Relaxed point defects in AgAu3Sc4O8 (Pmma)

Each is one defect in a periodic cell, named by the atoms that it adds and removes. Nearby atoms may have rearranged, and its site needn't be the most stable one. Unless it was free, the lattice is the bulk crystal's, which may come from another functional.

One interstitial O atom (Ag8Au24O65Sc32, charge -1, atomic moments summing to 1 μB), loosely relaxed in r2SCAN:
129
Lattice="0 -12.8972 0 0 -6.4486 -11.1706 12.2529 -6.4486 0" pbc="T T T"
Sc 12.243 -19.354 -11.166
Sc 6.089 -19.346 -11.169
Sc 0.003 -9.679 -11.167
O 7.132 -20.959 -10.258
O 7.111 -17.719 -10.253
Au 9.141 -17.728 -10.261
O 11.161 -17.726 -10.31
O 7.136 -14.517 -10.255
O 11.216 -24.178 -10.233
Au 9.17 -20.969 -10.239
O 11.196 -20.984 -10.238
Au 9.175 -14.51 -10.236
O 11.202 -14.521 -10.237
O 7.14 -11.269 -10.249
Au 9.183 -11.279 -10.235
Ag 3.019 -12.902 -9.351
Ag 3.051 -19.359 -9.314
O 5.145 -19.343 -9.306
O 1.017 -16.119 -9.317
Au 3.047 -16.115 -9.312
O 5.09 -16.115 -9.3
O 0.914 -12.9 -9.335
O 5.139 -12.901 -9.325
O 0.986 -9.675 -9.333
Au 3.028 -9.657 -9.336
O 5.084 -9.66 -9.315
O 0.965 -6.459 -9.33
Sc 6.135 -20.935 -8.381
Sc 12.233 -20.924 -8.359
Sc 12.035 -17.764 -8.401
Sc 6.125 -17.748 -8.372
Sc 6.131 -14.486 -8.381
Sc 12.244 -14.512 -8.358
Sc 6.105 -11.302 -8.384
Sc 0.019 -4.865 -8.376
O 7.162 -16.121 -7.454
O 7.152 -9.671 -7.459
Au 9.197 -9.683 -7.45
O 11.234 -22.586 -7.445
O 11.297 -19.38 -7.354
O 7.108 -19.339 -7.444
Au 9.214 -16.11 -7.4
O 11.243 -16.098 -7.388
O 7.095 -12.892 -7.448
Ag 9.195 -12.895 -7.442
O 11.288 -12.897 -7.435
Ag 9.209 -19.366 -7.332
O 1.094 -11.269 -6.923
Au 3.104 -11.274 -6.762
Au 3.07 -17.731 -6.503
O 5.113 -17.718 -6.5
O 1.08 -14.543 -6.523
Au 3.099 -14.533 -6.521
O 5.127 -14.523 -6.508
O 5.124 -11.269 -6.512
O 1.079 -8.059 -6.514
O 5.127 -8.061 -6.508
Au 3.098 -8.045 -6.511
O 1.038 -4.837 -6.503
Sc 6.154 -19.335 -5.581
Sc 0.002 -16.108 -5.572
Sc 6.165 -16.123 -5.581
Sc 6.14 -12.896 -5.588
Sc 12.242 -12.926 -5.572
Sc 6.146 -9.666 -5.588
Sc 0.334 -12.8 -5.532
Sc 0.335 -9.787 -5.513
O 11.222 -20.948 -4.724
O 7.196 -17.721 -4.655
Au 9.268 -17.728 -4.655
O 11.297 -17.736 -4.666
O 11.236 -14.57 -4.718
Au 9.209 -14.541 -4.678
O 7.144 -11.273 -4.653
Au 9.183 -11.285 -4.662
O 11.208 -11.279 -4.673
Au 9.2 -8.047 -4.679
O 7.16 -14.513 -4.647
O 1.56 -11.275 -4.646
O 7.155 -8.062 -4.648
O 5.145 -12.894 -3.75
Au 3.026 -16.158 -3.72
O 5.088 -16.131 -3.74
O 5.098 -9.659 -3.736
O 0.915 -6.445 -3.715
Ag 3.025 -6.424 -3.718
O 5.148 -6.429 -3.749
O 0.98 -3.26 -3.704
O 0.997 -13.259 -3.55
Ag 3.068 -13.087 -3.633
Au 3.07 -9.462 -3.602
O 1.065 -9.326 -3.491
Sc 0.312 -11.331 -2.917
Sc 6.093 -14.491 -2.798
Sc 12.015 -14.467 -2.779
Sc 6.101 -11.301 -2.799
Sc 12.25 -11.315 -2.792
Sc 11.997 -8.081 -2.777
Sc 6.097 -8.027 -2.797
Sc 6.133 -4.85 -2.802
O 11.271 -19.283 -1.858
O 11.218 -16.19 -1.866
O 7.136 -16.108 -1.865
Au 9.188 -16.147 -1.867
O 7.102 -9.663 -1.862
O 7.089 -6.446 -1.852
Ag 9.19 -6.362 -1.874
O 7.049 -12.898 -1.849
Ag 9.13 -12.864 -1.822
O 11.204 -12.839 -1.807
O 11.158 -9.758 -1.814
Au 9.134 -9.694 -1.842
Au 3.008 -14.539 -0.922
O 5.058 -14.525 -0.924
O 1.051 -11.285 -0.906
Au 3.064 -11.287 -0.915
O 5.087 -11.269 -0.929
O 0.977 -8.053 -0.908
O 5.064 -8.054 -0.922
Au 3.013 -8.043 -0.92
O 1.027 -4.838 -0.921
Au 3.056 -4.841 -0.928
O 5.094 -4.824 -0.933
O 0.973 -1.645 -0.919
Sc 12.227 -16.131 -0.027
Sc 6.093 -9.661 0.001
Sc 12.223 -6.453 -0.025
Sc 6.117 -6.443 -0.002
Sc 6.113 -3.22 -0.005

One interstitial Ag atom (Ag9Au24O64Sc32, charge +1), loosely relaxed in r2SCAN:
129
Lattice="0 -12.8972 0 0 -6.4486 -11.1706 12.2529 -6.4486 0" pbc="T T T"
O 11.207 -24.177 -10.267
O 7.134 -14.514 -10.266
Au 9.17 -14.474 -10.268
O 11.207 -14.511 -10.266
O 7.135 -11.281 -10.268
Au 9.171 -11.32 -10.271
O 7.138 -21.011 -10.221
O 11.2 -21.003 -10.225
O 7.136 -17.681 -10.218
O 11.199 -17.683 -10.221
Au 9.166 -21.203 -10.043
Au 9.165 -17.478 -10.026
Ag 3.051 -19.346 -9.346
O 5.148 -19.347 -9.347
O 1.005 -16.126 -9.321
Au 3.041 -16.12 -9.317
O 5.078 -16.112 -9.315
O 0.949 -12.896 -9.347
Ag 3.05 -12.898 -9.335
O 5.144 -12.897 -9.33
O 1.004 -9.664 -9.321
Au 3.04 -9.673 -9.317
O 5.077 -9.683 -9.316
O 0.954 -6.448 -9.333
Sc 12.248 -20.937 -8.385
Sc 6.085 -17.755 -8.38
Sc 12.249 -17.752 -8.384
Sc 6.114 -14.49 -8.395
Sc 12.232 -14.487 -8.397
Sc 6.115 -11.304 -8.396
Sc 12.234 -11.305 -8.397
Sc 6.087 -8.042 -8.381
O 11.215 -22.563 -7.456
O 7.125 -16.13 -7.454
Au 9.17 -16.133 -7.463
O 11.215 -16.126 -7.456
O 7.091 -12.897 -7.455
Ag 9.175 -12.892 -7.502
O 11.257 -12.895 -7.459
O 7.127 -9.666 -7.454
Au 9.171 -9.662 -7.465
O 7.076 -19.347 -7.447
Ag 9.173 -19.349 -7.433
O 11.268 -19.345 -7.448
Au 3.035 -17.743 -6.528
O 5.067 -17.741 -6.519
O 1.021 -14.505 -6.524
Au 3.054 -14.501 -6.527
O 5.086 -14.509 -6.529
O 1.021 -11.287 -6.524
Au 3.054 -11.295 -6.527
O 5.087 -11.287 -6.529
O 1.005 -8.059 -6.532
Au 3.036 -8.052 -6.527
O 5.068 -8.057 -6.52
O 1.004 -4.835 -6.532
Sc 12.232 -19.345 -5.593
Sc 0.028 -16.11 -5.603
Sc 6.064 -16.135 -5.603
Sc 6.123 -12.898 -5.615
Sc 12.221 -12.896 -5.615
Sc 0.028 -9.682 -5.603
Sc 6.065 -9.663 -5.603
Sc 6.112 -6.45 -5.591
Au 9.179 -14.806 -4.926
Au 9.18 -10.996 -4.912
O 11.209 -20.963 -4.674
Au 9.171 -17.777 -4.665
O 7.132 -17.729 -4.672
O 11.21 -17.727 -4.674
O 7.143 -14.572 -4.714
O 11.2 -14.564 -4.72
O 7.144 -11.226 -4.713
O 11.201 -11.229 -4.719
O 7.132 -8.068 -4.672
Au 9.171 -8.019 -4.664
O 5.181 -12.899 -3.755
O 0.903 -6.448 -3.754
Au 3.039 -16.122 -3.722
O 5.081 -16.12 -3.724
O 0.96 -12.897 -3.745
Ag 3.065 -12.897 -3.748
O 1 -9.663 -3.724
Au 3.039 -9.672 -3.722
O 5.081 -9.677 -3.725
Ag 3.017 -6.449 -3.742
O 5.127 -6.45 -3.743
O 1 -3.231 -3.724
Ag 8.957 -12.91 -3.182
Sc 12.237 -20.935 -2.806
Sc 12.238 -17.755 -2.807
Sc 6.105 -14.503 -2.8
Sc 12.197 -14.49 -2.81
Sc 6.105 -11.295 -2.801
Sc 12.199 -11.302 -2.81
Sc 6.107 -8.036 -2.806
Sc 6.108 -4.863 -2.805
O 11.269 -19.345 -1.863
O 7.13 -16.118 -1.867
Au 9.165 -16.098 -1.868
O 11.201 -16.12 -1.868
O 11.211 -12.896 -1.867
O 7.129 -9.679 -1.867
Au 9.164 -9.699 -1.867
O 11.199 -9.673 -1.868
O 7.08 -6.45 -1.862
Ag 9.176 -6.45 -1.864
O 7.121 -12.898 -1.847
Au 3.055 -14.502 -0.939
O 5.097 -14.503 -0.934
O 1.017 -11.273 -0.941
Au 3.056 -11.292 -0.939
O 5.098 -11.293 -0.934
O 0.987 -8.057 -0.946
Au 3.029 -8.055 -0.946
O 5.069 -8.069 -0.942
O 0.987 -4.837 -0.945
Au 3.029 -4.844 -0.946
O 5.069 -4.829 -0.942
O 1.016 -1.622 -0.941
Ag 9.283 -12.878 -0.684
Sc 12.248 -19.345 -0.015
Sc 12.251 -16.126 -0.013
Sc 6.136 -12.898 -0.001
Sc 12.245 -12.895 -0.012
Sc 6.081 -9.665 -0.009
Sc 12.249 -9.666 -0.013
Sc 6.096 -6.449 -0.016
Sc 6.081 -3.234 -0.009

One interstitial Sc atom (Ag8Au24O64Sc33, charge +3), loosely relaxed in r2SCAN:
129
Lattice="0 -12.8972 0 0 -6.4486 -11.1706 12.2529 -6.4486 0" pbc="T T T"
Sc 6.046 -12.898 -11.156
Sc 6.139 -19.347 -11.101
Sc 6.126 -16.107 -11.135
Sc 6.126 -9.688 -11.135
O 11.206 -24.169 -10.268
O 11.206 -20.976 -10.255
O 11.205 -17.715 -10.255
Au 9.179 -14.488 -10.257
O 11.205 -14.522 -10.267
Au 9.18 -11.297 -10.262
O 7.152 -20.981 -10.21
O 7.152 -17.712 -10.21
O 7.145 -14.505 -10.249
O 7.146 -11.29 -10.25
Au 9.183 -21.07 -10.124
Au 9.183 -17.606 -10.119
O 0.963 -12.896 -9.369
O 0.956 -6.449 -9.352
Ag 3.054 -19.347 -9.324
O 5.161 -19.346 -9.313
O 1.021 -16.124 -9.345
Au 3.061 -16.121 -9.323
O 5.108 -16.112 -9.285
Ag 3.058 -12.898 -9.33
O 5.158 -12.898 -9.279
O 1.02 -9.67 -9.346
Au 3.06 -9.676 -9.323
O 5.107 -9.683 -9.286
Sc 0.008 -14.487 -8.411
Sc 6.155 -14.493 -8.382
Sc 12.248 -14.49 -8.412
Sc 0.008 -11.307 -8.411
Sc 6.155 -11.303 -8.382
Sc 12.248 -11.304 -8.412
Sc 6.105 -17.752 -8.348
Sc 6.106 -8.044 -8.348
O 11.246 -22.563 -7.461
Ag 9.183 -19.348 -7.455
O 11.271 -19.345 -7.477
Au 9.215 -16.14 -7.488
O 11.246 -16.128 -7.46
O 11.273 -12.896 -7.45
Au 9.216 -9.654 -7.485
O 7.087 -19.347 -7.416
O 7.177 -16.122 -7.434
O 7.07 -12.898 -7.355
Ag 9.176 -12.893 -7.441
O 7.177 -9.673 -7.434
O 1.059 -8.061 -6.56
O 1.059 -4.834 -6.56
Au 3.089 -17.724 -6.525
O 5.127 -17.694 -6.469
O 5.105 -14.586 -6.503
O 1.043 -14.482 -6.549
Au 3.067 -14.521 -6.537
O 1.043 -11.31 -6.549
Au 3.067 -11.27 -6.536
O 5.105 -11.209 -6.504
Au 3.089 -8.067 -6.523
O 5.127 -8.102 -6.469
Sc 5.866 -12.897 -5.656
Sc 12.214 -19.345 -5.618
Sc 0.103 -16.104 -5.627
Sc 6.188 -16.145 -5.579
Sc 0.103 -9.688 -5.626
Sc 6.188 -9.651 -5.579
Sc 0.047 -6.448 -5.634
Sc 6.111 -6.45 -5.567
Au 9.268 -14.859 -4.893
Au 9.269 -10.939 -4.897
O 11.217 -20.986 -4.714
Au 9.197 -17.783 -4.667
O 11.217 -17.703 -4.714
O 11.267 -14.557 -4.738
O 11.266 -11.236 -4.739
Au 9.197 -8.017 -4.663
O 7.168 -17.735 -4.631
O 7.191 -11.408 -4.55
O 7.168 -8.061 -4.632
O 7.188 -14.387 -4.55
O 5.08 -16.165 -3.768
O 5.08 -9.63 -3.767
O 0.949 -6.448 -3.755
Au 3.034 -16.13 -3.744
O 0.897 -12.897 -3.749
Ag 2.971 -12.898 -3.744
O 5.07 -12.898 -3.725
O 1.006 -9.687 -3.718
Au 3.034 -9.664 -3.742
Ag 3.056 -6.448 -3.723
O 5.161 -6.448 -3.712
O 1.005 -3.208 -3.718
Sc 8.233 -12.9 -3.562
Sc 12.181 -17.754 -2.819
Sc 12.234 -14.49 -2.821
Sc 12.233 -11.302 -2.821
Sc 6.134 -8.026 -2.77
Sc 12.18 -8.039 -2.817
Sc 6.134 -4.871 -2.768
Sc 5.788 -14.569 -2.721
Sc 5.787 -11.226 -2.722
O 7.094 -12.898 -1.952
O 11.229 -19.344 -1.864
O 11.165 -16.093 -1.886
O 7.079 -16.036 -1.878
Au 9.126 -16.028 -1.88
O 11.207 -12.896 -1.913
O 7.078 -9.759 -1.879
Au 9.125 -9.767 -1.879
O 11.163 -9.7 -1.886
O 7.079 -6.449 -1.817
Ag 9.157 -6.446 -1.815
Ag 9.243 -12.9 -1.045
O 0.981 -11.272 -0.967
O 1 -8.063 -0.96
O 0.998 -4.832 -0.96
O 0.982 -1.625 -0.967
Au 3.009 -14.502 -0.911
Au 3.009 -11.297 -0.911
Au 3.04 -8.068 -0.947
O 5.082 -8.092 -0.922
Au 3.039 -4.835 -0.946
O 5.081 -4.806 -0.921
O 5.054 -14.488 -0.83
O 5.054 -11.307 -0.83
Sc 12.233 -19.346 -0.023
Sc 12.239 -16.12 -0.025
Sc 12.238 -9.672 -0.025
Sc 0.007 -6.449 -0.033

One interstitial Sc atom (Ag8Au24O64Sc33, charge +2, atomic moments summing to 0.8 μB), relaxed in r2SCAN:
129
Lattice="0 -12.8972 0 0 -6.4486 -11.1706 12.2529 -6.4486 0" pbc="T T T"
Sc 6.148 -16.114 -11.161
Sc 6.061 -12.898 -11.167
Sc 6.165 -19.339 -11.135
Sc 6.132 -9.68 -11.149
O 11.211 -24.183 -10.252
O 7.154 -14.506 -10.258
Au 9.184 -14.509 -10.255
O 11.209 -14.53 -10.254
O 7.147 -11.289 -10.254
O 7.16 -20.971 -10.226
O 11.218 -20.98 -10.242
O 7.168 -17.713 -10.231
Au 9.196 -17.658 -10.164
O 11.216 -17.733 -10.248
Au 9.182 -11.315 -10.249
Au 9.192 -21.05 -10.141
Ag 3.06 -19.352 -9.33
O 5.168 -19.332 -9.343
O 1.033 -16.135 -9.332
Au 3.075 -16.126 -9.323
O 5.123 -16.104 -9.305
O 0.972 -12.904 -9.342
Ag 3.064 -12.906 -9.328
O 5.162 -12.902 -9.296
O 1.009 -9.676 -9.333
Au 3.049 -9.674 -9.33
O 5.094 -9.677 -9.318
O 0.961 -6.462 -9.334
Sc 6.114 -17.742 -8.367
Sc 0.023 -14.499 -8.389
Sc 6.171 -14.482 -8.381
Sc 12.238 -14.495 -8.388
Sc 0.005 -11.316 -8.396
Sc 6.14 -11.296 -8.388
Sc 12.249 -11.32 -8.394
Sc 6.078 -8.039 -8.363
Au 9.214 -9.638 -7.585
O 11.252 -22.57 -7.469
O 11.267 -19.357 -7.466
Ag 9.176 -19.348 -7.465
Au 9.22 -16.13 -7.465
O 7.17 -9.653 -7.501
O 7.077 -19.342 -7.431
O 7.186 -16.114 -7.446
O 11.247 -16.136 -7.445
O 11.275 -12.903 -7.421
O 7.021 -12.879 -7.325
Ag 9.154 -12.804 -7.268
O 1.074 -8.097 -6.554
O 1.074 -4.838 -6.566
Au 3.101 -17.726 -6.531
O 5.136 -17.674 -6.486
Au 3.05 -14.553 -6.535
O 5.082 -14.614 -6.531
O 1.029 -14.51 -6.518
O 1.03 -11.325 -6.532
Au 3.051 -11.252 -6.545
O 5.076 -11.16 -6.547
Au 3.107 -8.09 -6.522
O 5.144 -8.11 -6.474
Sc 5.728 -12.875 -5.652
Sc 12.208 -19.362 -5.606
Sc 0.072 -16.151 -5.59
Sc 6.207 -16.118 -5.587
Sc 0.09 -9.7 -5.607
Sc 6.291 -9.672 -5.578
Sc 0.083 -6.463 -5.607
Sc 6.084 -6.443 -5.582
Au 9.352 -10.643 -5.065
Au 9.257 -14.767 -4.82
O 11.215 -20.988 -4.691
Au 9.192 -17.75 -4.665
O 11.212 -17.712 -4.698
O 11.264 -14.571 -4.714
O 11.402 -11.328 -4.666
O 7.167 -17.723 -4.649
O 7.195 -14.322 -4.576
O 7.165 -8.008 -4.636
Au 9.195 -7.928 -4.636
O 6.86 -11.451 -4.523
O 5.111 -16.147 -3.771
O 5.053 -9.575 -3.795
Au 3.062 -16.129 -3.729
Ag 2.906 -12.983 -3.692
O 4.961 -12.979 -3.69
O 0.863 -12.909 -3.731
Sc 8.201 -12.625 -3.725
O 0.996 -9.713 -3.702
Au 3.02 -9.65 -3.748
O 0.994 -6.515 -3.716
Ag 3.072 -6.468 -3.702
O 5.157 -6.43 -3.716
O 1.031 -3.194 -3.698
Sc 12.17 -17.768 -2.798
Sc 12.231 -14.511 -2.796
Sc 5.656 -11.232 -2.766
Sc 12.171 -8.065 -2.794
Sc 6.129 -8.027 -2.787
Sc 0.036 -4.882 -2.808
Sc 6.143 -4.865 -2.783
Sc 5.892 -14.552 -2.746
O 7.115 -12.846 -2.024
O 7.107 -16.063 -1.873
Au 9.145 -16.065 -1.86
O 11.178 -16.117 -1.857
O 11.252 -12.909 -1.876
O 7.052 -9.78 -1.927
Au 9.11 -9.82 -1.946
O 11.162 -9.733 -1.884
O 11.228 -19.364 -1.836
O 7.083 -6.45 -1.828
Ag 9.158 -6.45 -1.807
Ag 9.229 -12.952 -1.171
O 0.983 -11.286 -0.951
Au 3.029 -14.512 -0.906
O 5.083 -14.481 -0.864
Au 3.007 -11.306 -0.887
O 1.014 -8.085 -0.936
Au 3.052 -8.081 -0.928
O 5.093 -8.093 -0.927
O 1.026 -4.834 -0.918
Au 3.059 -4.833 -0.925
O 5.097 -4.808 -0.93
O 0.991 -1.638 -0.949
O 5.045 -11.31 -0.811
Sc 12.244 -16.132 -0.002
Sc 12.229 -9.684 -0.017
Sc 0.024 -6.459 -0.018
Sc 12.244 -6.461 -0.006

One interstitial Au atom (Ag8Au25O64Sc32, charge +1), loosely relaxed in r2SCAN:
129
Lattice="0 -12.8972 0 0 -6.4486 -11.1706 12.2529 -6.4486 0" pbc="T T T"
Sc 12.241 -19.347 -11.154
Sc 0.021 -16.114 -11.166
Sc 6.068 -16.132 -11.16
Sc 0.025 -9.682 -11.167
Sc 6.069 -9.662 -11.16
Sc 6.125 -19.346 -11.148
Au 9.165 -14.79 -10.482
Au 9.165 -11.023 -10.453
O 11.205 -24.13 -10.269
O 7.143 -14.563 -10.274
O 11.205 -14.566 -10.274
O 7.142 -11.232 -10.27
O 7.144 -20.967 -10.232
O 11.217 -20.965 -10.236
Au 9.18 -20.926 -10.225
Au 9.181 -17.773 -10.228
O 7.143 -17.725 -10.232
O 11.217 -17.729 -10.238
Ag 3.054 -19.347 -9.314
O 5.153 -19.345 -9.297
O 1.019 -16.117 -9.295
Au 3.056 -16.122 -9.284
O 5.094 -16.126 -9.282
O 0.963 -12.898 -9.306
Ag 3.065 -12.899 -9.306
O 5.173 -12.897 -9.319
O 1.019 -9.679 -9.295
Au 3.056 -9.675 -9.284
O 5.093 -9.668 -9.283
O 0.945 -6.449 -9.337
Ag 9.478 -12.918 -8.703
Sc 6.127 -20.935 -8.36
Sc 12.24 -20.936 -8.369
Sc 6.127 -17.757 -8.359
Sc 12.239 -17.758 -8.369
Sc 6.118 -14.501 -8.374
Sc 6.117 -11.292 -8.373
Sc 0.033 -8.051 -8.361
Sc 0.031 -4.847 -8.361
O 7.104 -12.897 -7.473
O 11.227 -22.584 -7.433
O 7.092 -19.346 -7.415
Ag 9.185 -19.346 -7.419
O 11.277 -19.347 -7.424
O 7.148 -16.113 -7.425
Au 9.189 -16.092 -7.435
O 11.228 -16.108 -7.435
O 11.291 -12.898 -7.433
O 7.147 -9.681 -7.424
Au 9.187 -9.702 -7.428
Au 3.043 -17.743 -6.49
O 5.083 -17.724 -6.499
O 1.031 -14.518 -6.507
Au 3.071 -14.503 -6.498
O 5.115 -14.501 -6.489
O 1.031 -11.278 -6.508
Au 3.071 -11.293 -6.498
O 5.115 -11.291 -6.487
O 1.003 -8.052 -6.48
Au 3.043 -8.053 -6.489
O 5.083 -8.069 -6.499
O 1.002 -4.847 -6.479
Au 8.912 -12.872 -6.226
Sc 0.023 -16.113 -5.574
Sc 6.099 -16.131 -5.566
Sc 0.006 -12.898 -5.578
Sc 6.129 -12.896 -5.554
Sc 12.156 -12.898 -5.56
Sc 0.023 -9.683 -5.574
Sc 6.098 -9.662 -5.565
Sc 6.102 -6.448 -5.571
O 11.217 -20.961 -4.661
Au 9.181 -17.767 -4.66
O 7.145 -17.732 -4.65
O 11.216 -17.731 -4.662
Au 9.181 -8.024 -4.655
O 7.147 -14.584 -4.582
O 11.21 -14.577 -4.602
O 7.147 -11.204 -4.575
O 11.21 -11.217 -4.598
O 7.146 -8.06 -4.649
Au 9.187 -14.756 -4.434
Au 9.188 -11.026 -4.414
Au 3.055 -16.121 -3.703
O 5.089 -16.132 -3.703
O 0.96 -12.898 -3.724
Ag 3.057 -12.898 -3.724
O 5.156 -12.898 -3.735
O 1.02 -9.686 -3.709
Au 3.054 -9.672 -3.702
O 5.087 -9.66 -3.702
O 0.947 -6.45 -3.748
Ag 3.05 -6.449 -3.739
O 5.148 -6.448 -3.717
O 1.021 -3.212 -3.708
Sc 12.239 -20.939 -2.79
Sc 12.239 -17.754 -2.79
Sc 6.093 -14.491 -2.76
Sc 6.089 -11.303 -2.759
Sc 0.022 -8.041 -2.772
Sc 6.118 -8.04 -2.779
Sc 0.024 -4.858 -2.771
Sc 6.118 -4.856 -2.779
O 11.262 -19.346 -1.851
Au 9.178 -16.108 -1.855
O 11.222 -16.116 -1.85
Au 9.178 -9.692 -1.863
O 11.222 -9.681 -1.85
Ag 9.18 -6.445 -1.884
O 7.134 -16.115 -1.837
O 7.087 -12.896 -1.833
Ag 9.185 -12.901 -1.81
O 11.281 -12.898 -1.841
O 7.133 -9.679 -1.837
O 7.097 -6.448 -1.843
Au 3.041 -14.498 -0.915
O 5.073 -14.504 -0.902
O 1.008 -11.285 -0.924
Au 3.04 -11.299 -0.913
O 5.072 -11.291 -0.901
O 1.028 -8.062 -0.909
Au 3.059 -8.054 -0.914
O 5.091 -8.061 -0.918
O 1.03 -4.839 -0.909
Au 3.061 -4.847 -0.915
O 5.091 -4.835 -0.917
O 1.009 -1.612 -0.924
Sc 6.129 -6.448 0.001
Sc 12.228 -6.45 -0.008

O in place of one Ag atom (Ag7Au24O65Sc32, charge -1), loosely relaxed in r2SCAN:
128
Lattice="0 -12.8972 0 0 -6.4486 -11.1706 12.2529 -6.4486 0" pbc="T T T"
Sc 6.126 -22.566 -11.168
Sc 6.124 -16.12 -11.168
Sc 6.135 -12.897 -11.168
Sc 0.013 -9.674 -11.168
Sc 6.038 -19.344 -11.132
O 7.136 -20.969 -10.25
O 11.216 -20.974 -10.257
O 7.131 -17.716 -10.253
Au 9.165 -17.725 -10.257
O 11.2 -17.726 -10.268
O 7.187 -14.517 -10.257
O 7.169 -11.277 -10.253
O 11.246 -24.166 -10.245
Au 9.174 -20.962 -10.248
Au 9.236 -14.503 -10.232
O 11.284 -14.507 -10.222
Au 9.205 -11.28 -10.242
O 1.03 -6.232 -9.453
O 5.146 -19.337 -9.32
O 1.018 -16.084 -9.296
Au 3.061 -16.087 -9.304
O 5.102 -16.092 -9.313
O 0.951 -12.894 -9.326
Ag 3.066 -12.886 -9.305
O 5.181 -12.904 -9.318
O 1.035 -9.781 -9.347
Au 3.077 -9.783 -9.336
O 5.109 -9.698 -9.318
O 2.03 -7.18 -8.899
Sc 6.039 -20.899 -8.401
Sc 12.246 -20.916 -8.385
Sc 6.053 -17.786 -8.398
Sc 12.214 -17.74 -8.386
Sc 6.166 -14.494 -8.382
Sc 6.142 -11.299 -8.379
Sc 0.233 -8.007 -8.401
Sc 12.211 -11.247 -8.348
O 7.166 -16.133 -7.453
Au 9.216 -16.098 -7.465
O 11.267 -16.076 -7.476
Ag 9.245 -12.932 -7.457
O 11.357 -12.907 -7.464
O 7.138 -9.659 -7.453
O 11.217 -22.542 -7.428
O 7.079 -19.345 -7.43
Ag 9.17 -19.343 -7.438
O 11.262 -19.344 -7.432
O 7.131 -12.893 -7.433
Au 9.173 -9.66 -7.442
Au 3.062 -17.717 -6.499
O 5.095 -17.716 -6.493
O 1.031 -14.508 -6.517
Au 3.075 -14.502 -6.523
O 5.116 -14.515 -6.522
O 1.016 -11.274 -6.519
Au 3.06 -11.282 -6.515
O 5.105 -11.281 -6.514
O 5.104 -8.071 -6.488
O 1.026 -4.807 -6.515
O 1.045 -8.091 -6.409
Au 3.08 -8.08 -6.403
Sc 6.124 -19.345 -5.589
Sc 0.02 -16.111 -5.579
Sc 6.14 -16.124 -5.598
Sc 12.223 -16.113 -5.604
Sc 0.001 -12.891 -5.596
Sc 6.134 -12.895 -5.589
Sc 6.13 -9.668 -5.593
Sc 0.02 -6.452 -5.592
O 11.232 -20.966 -4.663
O 7.154 -17.724 -4.657
Au 9.186 -17.735 -4.659
O 11.22 -17.728 -4.667
O 7.152 -14.516 -4.659
Au 9.183 -14.502 -4.652
O 11.214 -14.504 -4.654
O 7.158 -11.274 -4.66
Au 9.194 -11.282 -4.662
O 11.23 -11.269 -4.671
O 7.159 -8.068 -4.654
Au 9.194 -8.064 -4.655
Au 3.072 -16.118 -3.723
O 5.114 -16.118 -3.729
O 0.969 -12.894 -3.747
Ag 3.067 -12.89 -3.734
O 5.165 -12.895 -3.74
O 1.013 -9.667 -3.731
Au 3.062 -9.678 -3.714
O 5.11 -9.674 -3.723
O 0.963 -6.44 -3.727
Ag 3.063 -6.441 -3.733
O 5.161 -6.447 -3.73
O 1.026 -3.227 -3.723
Sc 0.019 -14.492 -2.805
Sc 6.129 -14.483 -2.783
Sc 12.248 -14.487 -2.799
Sc 0.011 -11.289 -2.813
Sc 6.132 -11.308 -2.784
Sc 12.234 -11.305 -2.795
Sc 6.124 -8.041 -2.793
Sc 6.123 -4.852 -2.792
O 11.271 -19.343 -1.893
O 7.154 -16.123 -1.861
Au 9.195 -16.12 -1.859
O 11.235 -16.118 -1.855
O 11.271 -12.897 -1.855
O 7.152 -9.668 -1.86
Au 9.192 -9.664 -1.863
O 11.232 -9.664 -1.866
O 7.098 -6.447 -1.853
Ag 9.183 -6.45 -1.891
O 7.082 -12.895 -1.832
Ag 9.175 -12.899 -1.834
O 1.014 -11.274 -0.958
Au 3.052 -14.505 -0.94
O 5.085 -14.535 -0.936
Au 3.05 -11.284 -0.942
O 5.084 -11.256 -0.936
O 1.027 -8.058 -0.932
Au 3.066 -8.058 -0.926
O 5.104 -8.062 -0.924
O 1.019 -4.833 -0.939
Au 3.061 -4.841 -0.938
O 5.102 -4.832 -0.925
O 1.015 -1.605 -0.933
Sc 12.19 -19.343 -0.059
Sc 12.239 -12.893 0
Sc 0.045 -9.668 -0.001
